Relaxed structures from a DFT study of these cases:
- the reaction OH* + EtOH → OEt* + H2O (EtOH = ethanol) on amorphous Al2O3 with 7.2 OH per nm²
- the reaction EtOH → OEt* + H* (by O-H scission; EtOH = ethanol) on amorphous Al2O3 with 7.2 OH per nm²
- ethanol adsorbed on amorphous Al2O3 with 7.2 OH per nm²

They can include metastable forms and reference structures, such as a clean host or a free molecule. Learned potentials proposed many of the starting structures, and made any amorphous part.

A slab (Al36C2H20O62), relaxed in r2SCAN+rVV10 with the first 52 atoms held:
120
Lattice="10.3634 0 0 -0.0736 10.699 0 0 0 30" pbc="T T F"
H 0.559 4.656 6
H 9.607 0.713 6.198
H 5.632 10.403 6.731
O 0.467 5.129 6.828
O 9.748 10.666 6.761
H 9.216 6.821 7.071
O 5.081 10.394 7.52
H 5.85 3.325 7.611
H 1.074 0.032 7.696
O 8.667 6.339 7.703
O 9.895 2.857 7.856
O 7.309 9.059 7.923
O 7.394 1.112 8.008
O 5.21 2.731 8.013
O 2.407 3.369 8.13
Al 9.449 4.684 8.081
Al 1.776 5.05 8.104
O 2.843 6.349 8.106
Al 8.641 10.293 8.097
O 1.708 0.529 8.281
Al 1.059 2.227 8.485
Al 5.694 1.061 8.626
O 7.882 4.029 8.639
O 9.609 8.793 8.656
Al 8.473 2.212 8.85
Al 5.698 9.097 8.78
Al 8.071 7.672 8.858
O 3.776 9.044 9.201
Al 3.864 3.176 9.336
O 0.419 4.942 9.326
O 9.387 0.712 9.424
Al 3.141 7.388 9.432
O 4.031 1.361 9.509
O 6.329 7.542 9.528
Al 2.936 10.63 9.5
O 5.972 10.427 9.972
Al 6.879 4.149 10.114
O 0.801 2.328 10.245
O 5.134 4.168 10.174
Al 10.305 8.272 10.16
O 1.593 7.613 10.329
O 9.011 7.104 10.36
O 7.605 2.534 10.503
O 2.728 4.054 10.619
Al 0.226 0.58 10.739
O 4.096 6.629 10.674
Al 0.954 4.024 10.782
O 1.936 10.629 10.955
O 7.274 5.504 11.122
Al 5.875 6.843 11.183
O 9.971 9.604 11.252
Al 4.009 4.947 11.604
Al 5.897 10.119 11.643
Al 8.885 5.942 11.72
O 10.046 4.547 11.953
Al 8.026 1.82 12.087
Al 1.991 7.265 12.079
O 9.75 1.326 12.212
O 6.377 8.445 12.201
O 4.395 10.532 12.499
O 6.889 0.562 12.581
O 2.479 5.647 12.565
O 5.235 5.973 12.613
O 0.267 7.422 12.654
Al 2.558 10.395 12.685
O 4.524 3.558 12.756
Al 10.099 9.124 12.898
O 2.745 8.53 13.057
O 7.671 3.126 13.193
O 2.316 1.428 13.328
O 8.6 5.939 13.539
O 0.888 10.224 13.528
Al 0.409 1.206 13.708
Al 3.506 2.589 13.831
Al 6.03 3.34 13.764
Al 9.614 4.365 13.814
Al 7.068 8.478 13.883
Al 5.358 0.233 14.034
O 8.816 8.637 13.967
O 0.285 2.915 14.349
Al 2.266 5.345 14.304
Al 5.145 6.133 14.312
Al 9.958 7.016 14.432
O 5.089 1.91 14.496
O 0.548 5.494 14.525
H 1.223 3.257 14.648
O 2.632 3.733 14.803
O 6.621 9.98 14.789
O 9.425 0.908 14.929
O 6.024 4.698 14.896
O 3.5 6.555 14.874
O 6.479 7.148 14.855
Al 2.86 8.324 14.923
O 3.892 9.982 14.907
O 0.998 8.037 15.147
Al 7.599 5.616 15.332
O 8.664 4.137 15.382
Al 8.055 10.649 15.628
Al 9.194 2.508 15.863
H 3.889 10.086 15.872
O 8.941 6.796 15.954
H 0.792 8.426 16.005
H 8.67 7.661 16.327
O 7.636 1.554 16.355
O 3.041 8.586 16.688
O 8.504 9.442 16.805
H 6.894 1.838 16.887
H 5.067 5.8 17.135
O 7.07 5.485 17.237
O 10.127 2.467 17.311
H 2.832 7.853 17.267
H 6.153 8.054 17.292
H 0.517 3.049 17.406
H 9.008 9.75 17.56
H 7.839 5.748 17.759
C 5.857 5.998 17.858
C 5.975 7.463 18.19
H 5.048 7.814 18.646
H 5.669 5.387 18.744
H 6.79 7.641 18.896

A slab (Al36C2H20O62), relaxed in r2SCAN+rVV10 with the first 52 atoms held:
120
Lattice="10.3634 0 0 -0.0736 10.699 0 0 0 30" pbc="T T F"
H 0.559 4.656 6
H 9.607 0.713 6.198
H 5.632 10.403 6.731
O 0.467 5.129 6.828
O 9.748 10.666 6.761
H 9.216 6.821 7.071
O 5.081 10.394 7.52
H 5.85 3.325 7.611
H 1.074 0.032 7.696
O 8.667 6.339 7.703
O 9.895 2.857 7.856
O 7.309 9.059 7.923
O 7.394 1.112 8.008
O 5.21 2.731 8.013
O 2.407 3.369 8.13
Al 9.449 4.684 8.081
Al 1.776 5.05 8.104
O 2.843 6.349 8.106
Al 8.641 10.293 8.097
O 1.708 0.529 8.281
Al 1.059 2.227 8.485
Al 5.694 1.061 8.626
O 7.882 4.029 8.639
O 9.609 8.793 8.656
Al 8.473 2.212 8.85
Al 5.698 9.097 8.78
Al 8.071 7.672 8.858
O 3.776 9.044 9.201
Al 3.864 3.176 9.336
O 0.419 4.942 9.326
O 9.387 0.712 9.424
Al 3.141 7.388 9.432
O 4.031 1.361 9.509
O 6.329 7.542 9.528
Al 2.936 10.63 9.5
O 5.972 10.427 9.972
Al 6.879 4.149 10.114
O 0.801 2.328 10.245
O 5.134 4.168 10.174
Al 10.305 8.272 10.16
O 1.593 7.613 10.329
O 9.011 7.104 10.36
O 7.605 2.534 10.503
O 2.728 4.054 10.619
Al 0.226 0.58 10.739
O 4.096 6.629 10.674
Al 0.954 4.024 10.782
O 1.936 10.629 10.955
O 7.274 5.504 11.122
Al 5.875 6.843 11.183
O 9.971 9.604 11.252
Al 4.009 4.947 11.604
Al 5.898 10.12 11.643
Al 8.885 5.94 11.719
O 10.044 4.542 11.951
Al 8.03 1.817 12.084
Al 1.994 7.263 12.076
O 9.754 1.323 12.219
O 6.374 8.444 12.202
O 4.394 10.535 12.498
O 6.892 0.564 12.577
O 2.478 5.646 12.565
O 5.233 5.976 12.617
O 0.269 7.422 12.651
Al 2.559 10.392 12.681
O 4.527 3.557 12.756
Al 10.097 9.124 12.896
O 2.749 8.529 13.049
O 7.683 3.122 13.197
O 2.315 1.426 13.331
O 8.599 5.937 13.534
O 0.892 10.218 13.526
Al 0.414 1.196 13.715
Al 3.506 2.589 13.829
Al 6.036 3.337 13.763
Al 9.607 4.358 13.809
Al 7.067 8.473 13.883
Al 5.351 0.23 14.037
O 8.813 8.637 13.958
Al 2.262 5.347 14.305
Al 5.146 6.123 14.321
O 0.276 2.904 14.368
Al 9.96 7.013 14.422
O 5.089 1.91 14.497
O 0.541 5.484 14.518
H 1.222 3.256 14.653
O 2.618 3.728 14.795
O 6.616 9.976 14.782
O 6.036 4.695 14.891
O 3.501 6.552 14.873
O 6.482 7.143 14.865
Al 2.858 8.32 14.914
O 3.892 9.978 14.905
O 9.443 0.885 14.957
O 1.006 8.022 15.139
Al 7.605 5.626 15.331
O 8.661 4.137 15.381
Al 8.043 10.641 15.634
Al 9.186 2.5 15.847
O 8.943 6.811 15.935
H 3.902 10.046 15.875
H 0.868 8.275 16.059
O 7.612 1.563 16.317
H 8.673 7.675 16.311
O 3.01 8.585 16.685
H 6.829 1.865 16.777
O 8.444 9.436 16.828
H 5.537 7.411 17.148
H 3.06 7.814 17.248
O 7.234 5.287 17.28
O 10.015 2.546 17.361
H 0.472 3.031 17.44
H 8.059 4.827 17.501
H 9.028 9.716 17.536
H 4.842 6.044 18.05
C 5.583 6.846 18.078
C 6.96 6.284 18.305
H 7.722 7.065 18.252
H 5.331 7.527 18.892
H 7.034 5.776 19.269

A slab (Al36C2H20O62), relaxed in r2SCAN+rVV10 with the first 52 atoms held:
120
Lattice="10.3634 0 0 -0.0736 10.699 0 0 0 30" pbc="T T F"
H 0.559 4.656 6
H 9.607 0.713 6.198
H 5.632 10.403 6.731
O 0.467 5.129 6.828
O 9.748 10.666 6.761
H 9.216 6.821 7.071
O 5.081 10.394 7.52
H 5.85 3.325 7.611
H 1.074 0.032 7.696
O 8.667 6.339 7.703
O 9.895 2.857 7.856
O 7.309 9.059 7.923
O 7.394 1.112 8.008
O 5.21 2.731 8.013
O 2.407 3.369 8.13
Al 9.449 4.684 8.081
Al 1.776 5.05 8.104
O 2.843 6.349 8.106
Al 8.641 10.293 8.097
O 1.708 0.529 8.281
Al 1.059 2.227 8.485
Al 5.694 1.061 8.626
O 7.882 4.029 8.639
O 9.609 8.793 8.656
Al 8.473 2.212 8.85
Al 5.698 9.097 8.78
Al 8.071 7.672 8.858
O 3.776 9.044 9.201
Al 3.864 3.176 9.336
O 0.419 4.942 9.326
O 9.387 0.712 9.424
Al 3.141 7.388 9.432
O 4.031 1.361 9.509
O 6.329 7.542 9.528
Al 2.936 10.63 9.5
O 5.972 10.427 9.972
Al 6.879 4.149 10.114
O 0.801 2.328 10.245
O 5.134 4.168 10.174
Al 10.305 8.272 10.16
O 1.593 7.613 10.329
O 9.011 7.104 10.36
O 7.605 2.534 10.503
O 2.728 4.054 10.619
Al 0.226 0.58 10.739
O 4.096 6.629 10.674
Al 0.954 4.024 10.782
O 1.936 10.629 10.955
O 7.274 5.504 11.122
Al 5.875 6.843 11.183
O 9.971 9.604 11.252
Al 4.009 4.947 11.604
Al 8.885 5.937 11.698
Al 5.943 10.133 11.653
O 10.054 4.559 11.958
Al 8.051 1.81 12.07
Al 1.969 7.269 12.085
O 9.783 1.36 12.193
O 6.36 8.422 12.177
O 7.082 0.453 12.524
O 4.433 10.53 12.511
O 2.45 5.644 12.559
O 5.231 5.957 12.62
O 0.245 7.452 12.7
Al 2.568 10.383 12.733
O 4.498 3.567 12.78
Al 10.054 9.155 12.904
O 2.746 8.502 13.07
O 7.62 3.093 13.187
O 2.286 1.459 13.272
O 8.606 5.938 13.514
O 0.875 10.223 13.53
Al 0.42 1.213 13.675
Al 3.459 2.601 13.832
Al 5.999 3.314 13.771
Al 9.68 4.381 13.809
Al 7.01 8.503 13.851
O 8.762 8.691 13.995
Al 5.143 0.188 14.148
O 0.282 2.917 14.331
Al 2.253 5.356 14.302
Al 5.11 6.123 14.323
O 5.038 1.903 14.507
O 0.539 5.532 14.55
Al 9.951 7.058 14.48
H 1.233 3.255 14.667
O 2.583 3.74 14.803
O 6.471 7.132 14.797
O 6.466 9.968 14.774
O 3.483 10.179 14.795
O 9.398 0.888 14.87
O 6.039 4.696 14.917
O 3.473 6.55 14.871
Al 2.812 8.342 14.951
Al 7.628 5.625 15.084
O 0.961 8.071 15.229
O 8.656 4.135 15.353
Al 8 10.615 15.529
H 3.029 10.69 15.519
Al 9.156 2.474 15.769
O 8.831 6.746 15.942
H 0.752 8.474 16.081
O 7.605 1.527 16.295
H 8.535 7.596 16.332
O 2.285 0.993 16.609
H 1.403 1.42 16.718
H 6.775 1.818 16.676
O 3.191 8.553 16.664
O 8.46 9.409 16.705
O 10.28 2.36 17.108
H 4.733 0.054 17.241
H 3.201 7.75 17.185
H 4.668 1.844 17.325
H 0.191 3.182 17.517
H 8.555 9.679 17.619
C 4.366 0.911 17.812
C 2.858 0.858 17.916
H 2.476 10.601 18.351
H 2.486 1.671 18.547
H 4.816 0.866 18.806

A slab (Al36C2H20O62), relaxed in r2SCAN+rVV10 with the first 52 atoms held:
120
Lattice="10.3634 0 0 -0.0736 10.699 0 0 0 30" pbc="T T F"
H 0.559 4.656 6
H 9.607 0.713 6.198
H 5.632 10.403 6.731
O 0.467 5.129 6.828
O 9.748 10.666 6.761
H 9.216 6.821 7.071
O 5.081 10.394 7.52
H 5.85 3.325 7.611
H 1.074 0.032 7.696
O 8.667 6.339 7.703
O 9.895 2.857 7.856
O 7.309 9.059 7.923
O 7.394 1.112 8.008
O 5.21 2.731 8.013
O 2.407 3.369 8.13
Al 9.449 4.684 8.081
Al 1.776 5.05 8.104
O 2.843 6.349 8.106
Al 8.641 10.293 8.097
O 1.708 0.529 8.281
Al 1.059 2.227 8.485
Al 5.694 1.061 8.626
O 7.882 4.029 8.639
O 9.609 8.793 8.656
Al 8.473 2.212 8.85
Al 5.698 9.097 8.78
Al 8.071 7.672 8.858
O 3.776 9.044 9.201
Al 3.864 3.176 9.336
O 0.419 4.942 9.326
O 9.387 0.712 9.424
Al 3.141 7.388 9.432
O 4.031 1.361 9.509
O 6.329 7.542 9.528
Al 2.936 10.63 9.5
O 5.972 10.427 9.972
Al 6.879 4.149 10.114
O 0.801 2.328 10.245
O 5.134 4.168 10.174
Al 10.305 8.272 10.16
O 1.593 7.613 10.329
O 9.011 7.104 10.36
O 7.605 2.534 10.503
O 2.728 4.054 10.619
Al 0.226 0.58 10.739
O 4.096 6.629 10.674
Al 0.954 4.024 10.782
O 1.936 10.629 10.955
O 7.274 5.504 11.122
Al 5.875 6.843 11.183
O 9.971 9.604 11.252
Al 4.009 4.947 11.604
Al 5.895 10.12 11.642
Al 8.885 5.941 11.72
O 10.047 4.546 11.953
Al 8.024 1.82 12.087
Al 1.991 7.265 12.078
O 9.749 1.326 12.212
O 6.376 8.446 12.196
O 4.394 10.533 12.497
O 6.889 0.561 12.581
O 2.481 5.649 12.568
O 5.237 5.97 12.615
O 0.267 7.423 12.655
Al 2.558 10.397 12.685
O 4.523 3.558 12.754
Al 10.1 9.126 12.898
O 2.743 8.531 13.055
O 7.664 3.126 13.192
O 2.313 1.431 13.323
O 8.603 5.938 13.54
O 0.888 10.226 13.53
Al 0.408 1.206 13.707
Al 3.502 2.591 13.828
Al 6.026 3.338 13.765
Al 9.617 4.364 13.815
Al 7.069 8.48 13.876
Al 5.357 0.235 14.033
O 8.816 8.641 13.965
Al 2.268 5.348 14.307
Al 5.147 6.136 14.314
O 0.286 2.913 14.35
Al 9.957 7.015 14.43
O 5.082 1.911 14.494
O 0.548 5.493 14.527
H 1.22 3.255 14.655
O 2.636 3.736 14.804
O 6.485 7.148 14.843
O 6.618 9.977 14.787
O 9.416 0.907 14.926
O 6.017 4.693 14.909
O 3.503 6.561 14.878
Al 2.857 8.329 14.92
O 3.887 9.987 14.901
O 0.996 8.033 15.145
Al 7.617 5.627 15.342
O 8.663 4.133 15.378
Al 8.052 10.64 15.628
Al 9.188 2.504 15.862
H 3.874 10.095 15.866
O 8.934 6.802 15.952
H 0.815 8.387 16.023
H 8.667 7.671 16.319
O 7.622 1.547 16.351
O 3.017 8.611 16.685
O 8.479 9.439 16.82
H 6.993 1.756 17.039
H 6.042 5.05 17.111
O 6.916 5.458 17.178
O 10.121 2.442 17.308
H 2.853 7.878 17.277
H 5.956 7.996 17.301
H 0.378 3.145 17.497
H 9.046 9.737 17.535
H 7.968 6.823 18.237
C 5.884 7.417 18.22
C 6.976 6.382 18.299
H 4.897 6.949 18.257
H 5.96 8.1 19.068
H 6.919 5.783 19.211

A slab (Al36C2H20O62), relaxed in r2SCAN+rVV10 with the first 52 atoms held:
120
Lattice="10.3634 0 0 -0.0736 10.699 0 0 0 30" pbc="T T F"
H 0.559 4.656 6
H 9.607 0.713 6.198
H 5.632 10.403 6.731
O 0.467 5.129 6.828
O 9.748 10.666 6.761
H 9.216 6.821 7.071
O 5.081 10.394 7.52
H 5.85 3.325 7.611
H 1.074 0.032 7.696
O 8.667 6.339 7.703
O 9.895 2.857 7.856
O 7.309 9.059 7.923
O 7.394 1.112 8.008
O 5.21 2.731 8.013
O 2.407 3.369 8.13
Al 9.449 4.684 8.081
Al 1.776 5.05 8.104
O 2.843 6.349 8.106
Al 8.641 10.293 8.097
O 1.708 0.529 8.281
Al 1.059 2.227 8.485
Al 5.694 1.061 8.626
O 7.882 4.029 8.639
O 9.609 8.793 8.656
Al 8.473 2.212 8.85
Al 5.698 9.097 8.78
Al 8.071 7.672 8.858
O 3.776 9.044 9.201
Al 3.864 3.176 9.336
O 0.419 4.942 9.326
O 9.387 0.712 9.424
Al 3.141 7.388 9.432
O 4.031 1.361 9.509
O 6.329 7.542 9.528
Al 2.936 10.63 9.5
O 5.972 10.427 9.972
Al 6.879 4.149 10.114
O 0.801 2.328 10.245
O 5.134 4.168 10.174
Al 10.305 8.272 10.16
O 1.593 7.613 10.329
O 9.011 7.104 10.36
O 7.605 2.534 10.503
O 2.728 4.054 10.619
Al 0.226 0.58 10.739
O 4.096 6.629 10.674
Al 0.954 4.024 10.782
O 1.936 10.629 10.955
O 7.274 5.504 11.122
Al 5.875 6.843 11.183
O 9.971 9.604 11.252
Al 4.009 4.947 11.604
Al 5.883 10.121 11.643
Al 8.892 5.934 11.699
O 10.053 4.544 11.951
Al 8.012 1.815 12.09
Al 1.989 7.265 12.082
O 9.74 1.326 12.212
O 6.366 8.45 12.197
O 4.385 10.53 12.505
O 6.883 0.552 12.58
O 2.48 5.65 12.575
O 5.236 5.969 12.618
O 0.267 7.418 12.655
Al 2.549 10.396 12.692
O 4.512 3.568 12.772
Al 10.094 9.121 12.893
O 2.726 8.531 13.068
O 7.63 3.121 13.182
O 2.304 1.426 13.328
O 8.609 5.921 13.506
O 0.874 10.222 13.536
Al 0.389 1.2 13.717
Al 3.488 2.589 13.834
Al 6.01 3.333 13.786
Al 9.664 4.354 13.806
Al 7.062 8.515 13.88
O 8.811 8.606 13.941
Al 5.345 0.235 14.045
O 0.299 2.912 14.338
Al 2.265 5.356 14.319
Al 5.129 6.141 14.319
Al 9.964 7.039 14.446
O 5.066 1.911 14.5
O 0.542 5.503 14.531
H 1.239 3.248 14.655
O 2.623 3.74 14.804
O 6.482 7.151 14.81
O 6.615 9.998 14.803
O 9.392 0.921 14.934
O 6.046 4.719 14.916
O 3.497 6.571 14.884
Al 2.815 8.325 14.938
O 3.859 9.986 14.907
Al 7.644 5.63 15.09
O 0.987 8.032 15.189
O 8.651 4.135 15.344
Al 8.049 10.645 15.688
Al 9.17 2.512 15.877
O 8.851 6.75 15.929
H 3.837 10.103 15.871
H 0.771 8.157 16.151
H 8.557 7.612 16.307
O 7.623 1.557 16.405
O 3.034 8.531 16.744
O 8.466 9.382 16.789
H 3.723 7.993 17.137
H 7.104 1.734 17.19
H 0.546 5.771 17.206
O 10.139 2.519 17.291
H 9.31 9.408 17.259
H 0.367 3.248 17.469
H 1.615 8.548 17.68
O 0.635 8.454 17.804
H 2.055 6.122 18.079
C 0.97 6.045 18.174
C 0.369 7.345 18.672
H 9.645 7.264 18.726
H 0.75 5.245 18.886
H 0.737 7.585 19.675

A slab (Al36C2H20O62), relaxed in r2SCAN+rVV10 with the first 52 atoms held:
120
Lattice="10.3634 0 0 -0.0736 10.699 0 0 0 30" pbc="T T F"
H 0.559 4.656 6
H 9.607 0.713 6.198
H 5.632 10.403 6.731
O 0.467 5.129 6.828
O 9.748 10.666 6.761
H 9.216 6.821 7.071
O 5.081 10.394 7.52
H 5.85 3.325 7.611
H 1.074 0.032 7.696
O 8.667 6.339 7.703
O 9.895 2.857 7.856
O 7.309 9.059 7.923
O 7.394 1.112 8.008
O 5.21 2.731 8.013
O 2.407 3.369 8.13
Al 9.449 4.684 8.081
Al 1.776 5.05 8.104
O 2.843 6.349 8.106
Al 8.641 10.293 8.097
O 1.708 0.529 8.281
Al 1.059 2.227 8.485
Al 5.694 1.061 8.626
O 7.882 4.029 8.639
O 9.609 8.793 8.656
Al 8.473 2.212 8.85
Al 5.698 9.097 8.78
Al 8.071 7.672 8.858
O 3.776 9.044 9.201
Al 3.864 3.176 9.336
O 0.419 4.942 9.326
O 9.387 0.712 9.424
Al 3.141 7.388 9.432
O 4.031 1.361 9.509
O 6.329 7.542 9.528
Al 2.936 10.63 9.5
O 5.972 10.427 9.972
Al 6.879 4.149 10.114
O 0.801 2.328 10.245
O 5.134 4.168 10.174
Al 10.305 8.272 10.16
O 1.593 7.613 10.329
O 9.011 7.104 10.36
O 7.605 2.534 10.503
O 2.728 4.054 10.619
Al 0.226 0.58 10.739
O 4.096 6.629 10.674
Al 0.954 4.024 10.782
O 1.936 10.629 10.955
O 7.274 5.504 11.122
Al 5.875 6.843 11.183
O 9.971 9.604 11.252
Al 4.009 4.947 11.604
Al 5.891 10.116 11.635
Al 8.89 5.931 11.698
O 10.06 4.553 11.957
Al 8.01 1.816 12.087
Al 1.993 7.275 12.089
O 9.739 1.328 12.218
O 6.381 8.442 12.182
O 4.389 10.539 12.471
O 6.894 0.542 12.572
O 2.477 5.652 12.57
O 5.235 5.97 12.62
O 0.274 7.436 12.679
Al 2.558 10.398 12.696
O 4.506 3.57 12.767
Al 10.099 9.134 12.899
O 2.734 8.539 13.072
O 7.611 3.114 13.176
O 2.307 1.432 13.323
O 8.626 5.944 13.508
O 0.873 10.238 13.546
Al 0.395 1.221 13.72
Al 3.489 2.591 13.832
Al 6 3.333 13.778
Al 9.7 4.379 13.818
Al 7.066 8.499 13.859
Al 5.339 0.226 14.02
O 8.819 8.647 13.981
O 0.319 2.933 14.327
Al 2.282 5.358 14.315
Al 5.127 6.141 14.323
O 5.063 1.904 14.489
Al 9.976 7.057 14.474
O 0.564 5.531 14.552
H 1.248 3.256 14.663
O 2.648 3.748 14.815
O 6.493 7.142 14.796
O 6.607 9.974 14.761
O 6.041 4.715 14.916
O 3.495 6.576 14.877
O 3.862 9.987 14.877
O 9.407 0.948 14.965
Al 2.875 8.36 14.959
Al 7.639 5.638 15.075
O 0.996 8.073 15.209
O 8.64 4.145 15.317
Al 8.038 10.624 15.623
H 3.985 10.28 15.822
Al 9.057 2.517 15.888
O 8.856 6.739 15.94
H 0.76 8.509 16.037
H 2.14 0.789 16.249
O 7.532 1.509 16.321
H 8.576 7.586 16.347
O 3.099 8.496 16.746
O 8.551 9.4 16.751
H 6.784 1.669 16.9
H 2.958 7.681 17.23
C 2.198 0.862 17.34
O 4.501 0.011 17.357
H 4.032 1.986 17.354
O 9.917 2.641 17.372
H 3.982 9.843 17.512
H 1.558 1.687 17.647
H 10.208 3.519 17.619
H 8.695 9.643 17.667
C 3.627 1.067 17.786
H 1.715 10.638 17.757
H 3.679 1.155 18.877

A slab (Al36H14O61), relaxed in r2SCAN+rVV10 with the first 52 atoms held:
111
Lattice="10.3634 0 0 -0.0736 10.699 0 0 0 30" pbc="T T F"
H 0.559 4.656 6
H 9.607 0.713 6.198
H 5.632 10.403 6.731
O 0.467 5.129 6.828
O 9.748 10.666 6.761
H 9.216 6.821 7.071
O 5.081 10.394 7.52
H 5.85 3.325 7.611
H 1.074 0.032 7.696
O 8.667 6.339 7.703
O 9.895 2.857 7.856
O 7.309 9.059 7.923
O 7.394 1.112 8.008
O 5.21 2.731 8.013
O 2.407 3.369 8.13
Al 9.449 4.684 8.081
Al 1.776 5.05 8.104
O 2.843 6.349 8.106
Al 8.641 10.293 8.097
O 1.708 0.529 8.281
Al 1.059 2.227 8.485
Al 5.694 1.061 8.626
O 7.882 4.029 8.639
O 9.609 8.793 8.656
Al 8.473 2.212 8.85
Al 5.698 9.097 8.78
Al 8.071 7.672 8.858
O 3.776 9.044 9.201
Al 3.864 3.176 9.336
O 0.419 4.942 9.326
O 9.387 0.712 9.424
Al 3.141 7.388 9.432
O 4.031 1.361 9.509
O 6.329 7.542 9.528
Al 2.936 10.63 9.5
O 5.972 10.427 9.972
Al 6.879 4.149 10.114
O 0.801 2.328 10.245
O 5.134 4.168 10.174
Al 10.305 8.272 10.16
O 1.593 7.613 10.329
O 9.011 7.104 10.36
O 7.605 2.534 10.503
O 2.728 4.054 10.619
Al 0.226 0.58 10.739
O 4.096 6.629 10.674
Al 0.954 4.024 10.782
O 1.936 10.629 10.955
O 7.274 5.504 11.122
Al 5.875 6.843 11.183
O 9.971 9.604 11.252
Al 4.009 4.947 11.604
Al 5.887 10.123 11.643
Al 8.891 5.933 11.7
O 10.055 4.546 11.953
Al 8.015 1.818 12.088
Al 1.988 7.268 12.083
O 9.744 1.329 12.211
O 6.371 8.449 12.191
O 4.387 10.534 12.502
O 6.891 0.553 12.575
O 2.476 5.649 12.568
O 5.235 5.971 12.62
O 0.267 7.423 12.664
Al 2.551 10.396 12.689
O 4.512 3.569 12.771
Al 10.092 9.124 12.897
O 2.734 8.533 13.064
O 7.632 3.124 13.179
O 2.307 1.427 13.323
O 8.612 5.927 13.51
O 0.877 10.224 13.533
Al 0.396 1.204 13.713
Al 3.491 2.587 13.832
Al 6.012 3.332 13.783
Al 9.672 4.359 13.809
Al 7.061 8.505 13.871
Al 5.338 0.232 14.048
O 8.812 8.618 13.961
O 0.301 2.913 14.344
Al 2.266 5.353 14.312
Al 5.129 6.139 14.325
O 5.069 1.911 14.498
O 0.546 5.51 14.533
Al 9.957 7.038 14.459
H 1.248 3.249 14.658
O 2.619 3.736 14.799
O 6.489 7.143 14.806
O 6.615 9.989 14.785
O 9.396 0.919 14.923
O 6.046 4.714 14.918
O 3.492 6.564 14.879
Al 2.846 8.332 14.932
O 3.878 9.988 14.91
Al 7.642 5.627 15.093
O 0.984 8.04 15.175
O 8.654 4.136 15.341
Al 8.038 10.652 15.652
Al 9.167 2.511 15.862
O 8.854 6.74 15.942
H 3.883 10.053 15.882
H 0.853 8.328 16.088
H 8.567 7.585 16.345
O 7.602 1.562 16.353
O 3.003 8.604 16.693
O 8.472 9.418 16.793
H 6.98 1.779 17.048
O 10.111 2.465 17.293
H 3.09 7.856 17.283
H 0.315 3.194 17.534
H 8.983 9.666 17.565

A slab (Al36C2H18O61), relaxed in r2SCAN+rVV10 with the first 52 atoms held:
117
Lattice="10.3634 0 0 -0.0736 10.699 0 0 0 30" pbc="T T F"
H 0.559 4.656 6
H 9.607 0.713 6.198
H 5.632 10.403 6.731
O 0.467 5.129 6.828
O 9.748 10.666 6.761
H 9.216 6.821 7.071
O 5.081 10.394 7.52
H 5.85 3.325 7.611
H 1.074 0.032 7.696
O 8.667 6.339 7.703
O 9.895 2.857 7.856
O 7.309 9.059 7.923
O 7.394 1.112 8.008
O 5.21 2.731 8.013
O 2.407 3.369 8.13
Al 9.449 4.684 8.081
Al 1.776 5.05 8.104
O 2.843 6.349 8.106
Al 8.641 10.293 8.097
O 1.708 0.529 8.281
Al 1.059 2.227 8.485
Al 5.694 1.061 8.626
O 7.882 4.029 8.639
O 9.609 8.793 8.656
Al 8.473 2.212 8.85
Al 5.698 9.097 8.78
Al 8.071 7.672 8.858
O 3.776 9.044 9.201
Al 3.864 3.176 9.336
O 0.419 4.942 9.326
O 9.387 0.712 9.424
Al 3.141 7.388 9.432
O 4.031 1.361 9.509
O 6.329 7.542 9.528
Al 2.936 10.63 9.5
O 5.972 10.427 9.972
Al 6.879 4.149 10.114
O 0.801 2.328 10.245
O 5.134 4.168 10.174
Al 10.305 8.272 10.16
O 1.593 7.613 10.329
O 9.011 7.104 10.36
O 7.605 2.534 10.503
O 2.728 4.054 10.619
Al 0.226 0.58 10.739
O 4.096 6.629 10.674
Al 0.954 4.024 10.782
O 1.936 10.629 10.955
O 7.274 5.504 11.122
Al 5.875 6.843 11.183
O 9.971 9.604 11.252
Al 4.009 4.947 11.604
Al 5.889 10.122 11.642
Al 8.892 5.935 11.702
O 10.054 4.547 11.952
Al 8.015 1.819 12.088
Al 1.985 7.266 12.084
O 9.744 1.33 12.206
O 6.373 8.45 12.193
O 4.388 10.534 12.498
O 6.888 0.556 12.576
O 2.477 5.649 12.571
O 5.234 5.972 12.623
O 0.261 7.419 12.66
Al 2.554 10.393 12.687
O 4.515 3.567 12.768
Al 10.093 9.122 12.898
O 2.732 8.532 13.064
O 7.634 3.126 13.18
O 2.31 1.426 13.317
O 8.608 5.923 13.514
O 0.879 10.224 13.53
Al 0.402 1.204 13.701
Al 3.493 2.588 13.829
Al 6.012 3.337 13.78
Al 9.671 4.362 13.809
Al 7.06 8.507 13.876
Al 5.342 0.236 14.041
O 8.811 8.62 13.964
O 0.301 2.914 14.328
Al 2.265 5.355 14.316
Al 5.125 6.143 14.328
O 5.073 1.914 14.501
O 0.545 5.514 14.528
Al 9.953 7.037 14.462
H 1.243 3.252 14.656
O 2.62 3.736 14.793
O 6.487 7.146 14.809
O 6.617 9.996 14.787
O 9.4 0.915 14.909
O 6.044 4.715 14.919
O 3.487 6.571 14.883
Al 2.839 8.338 14.937
O 3.88 9.994 14.903
Al 7.641 5.624 15.1
O 0.972 8.048 15.172
O 8.657 4.131 15.352
Al 8.045 10.658 15.648
Al 9.198 2.511 15.845
O 8.851 6.737 15.942
H 3.876 10.076 15.873
H 0.796 8.423 16.044
H 8.567 7.581 16.35
H 1.398 1.29 16.368
O 7.635 1.568 16.372
O 2.997 8.642 16.689
O 8.504 9.417 16.775
H 6.93 1.828 16.964
O 10.269 2.494 17.187
C 1.018 1.658 17.344
H 2.941 7.915 17.309
H 2.468 3.239 17.467
H 8.86 9.656 17.632
H 0.744 0.753 17.91
C 2.145 2.379 18.056
H 2.997 1.709 18.201
H 1.807 2.729 19.033
